Relaxed point defects in Ca8Se6Cd7As6 (Cm)

Each is one defect in a periodic cell, named by the atoms that it adds and removes. Nearby atoms may have rearranged, and its site needn't be the most stable one. Unless it was free, the lattice is the bulk crystal's, which may come from another functional.

One Se vacancy (As18Ca24Cd21Se17), relaxed in r2SCAN:
80
Lattice="0 12.9368 0 11.2043 -19.4053 0.0001 2.4889 0 -13.9675" pbc="T T T"
Ca 13.654 -15.091 -13.924
Ca 13.654 -10.782 -13.924
Ca 9.92 -8.617 -13.926
Ca 9.92 -4.32 -13.926
Ca 2.49 0 -13.878
Ca 6.2 6.468 -13.927
Se 7.445 -8.622 -12.261
Se 7.445 -4.315 -12.261
Se 3.689 -2.204 -12.296
Se 3.689 2.204 -12.296
Se 3.673 6.468 -12.261
Se 11.145 -15.048 -12.245
Se 11.145 -10.826 -12.245
Se 11.12 -6.468 -12.237
Cd 6.212 0 -11.256
Ca 12.454 -17.267 -10.596
Cd 12.464 -12.937 -10.612
Ca 12.454 -8.607 -10.596
Cd 8.711 -6.468 -10.587
Ca 4.938 -4.299 -10.611
Ca 4.938 4.299 -10.611
Ca 8.746 -10.634 -10.499
Ca 8.746 -2.303 -10.499
As 9.974 -12.937 -8.963
As 9.922 -8.546 -8.858
As 6.277 -6.468 -8.92
As 9.922 -4.391 -8.858
As 6.212 -2.12 -8.94
As 2.466 0 -8.892
As 6.212 2.12 -8.94
As 2.443 4.355 -8.908
As 2.443 8.582 -8.908
Cd 3.73 -2.128 -8.017
Cd 3.73 2.128 -8.017
Cd 11.164 -15.116 -7.923
Cd 11.164 -10.758 -7.923
Cd 7.418 -8.667 -7.905
Cd 11.257 -6.468 -7.855
Cd 7.418 -4.27 -7.905
Cd 7.462 0 -7.922
Cd 3.759 6.468 -7.935
Cd 2.468 4.31 -6.052
Cd 2.468 8.627 -6.052
Cd 9.932 -12.937 -6.047
Cd 9.914 -8.591 -5.995
Cd 6.228 -6.468 -6.033
Cd 9.914 -4.346 -5.995
Cd 6.185 -2.143 -6.038
Cd 2.46 0 -6.045
Cd 6.185 2.143 -6.038
As 11.168 -15.1 -5.075
As 11.168 -10.773 -5.075
As 3.701 -2.159 -5.072
As 3.701 2.159 -5.072
As 3.724 6.468 -5.076
As 7.426 -8.635 -5.031
As 11.175 -6.468 -4.984
As 7.426 -4.302 -5.031
As 7.448 0 -5.048
Ca 1.223 6.468 -3.374
Ca 8.68 -10.769 -3.329
Ca 8.681 -6.468 -3.295
Ca 4.943 -4.307 -3.331
Ca 8.68 -2.167 -3.329
Ca 4.936 0 -3.323
Ca 1.209 2.156 -3.326
Ca 4.943 4.307 -3.331
Ca 1.209 10.781 -3.326
Se 9.953 -12.937 -1.683
Se 2.448 4.342 -1.674
Se 2.448 8.595 -1.674
Se 9.918 -8.628 -1.634
Se 6.181 -6.468 -1.642
Se 9.918 -4.309 -1.634
Se 6.164 -2.117 -1.579
Se 2.481 0 -1.609
Se 6.164 2.117 -1.579
Ca 7.592 -12.937 -0.04
Ca 3.597 -2.248 0.001
Ca 3.597 2.248 0.001
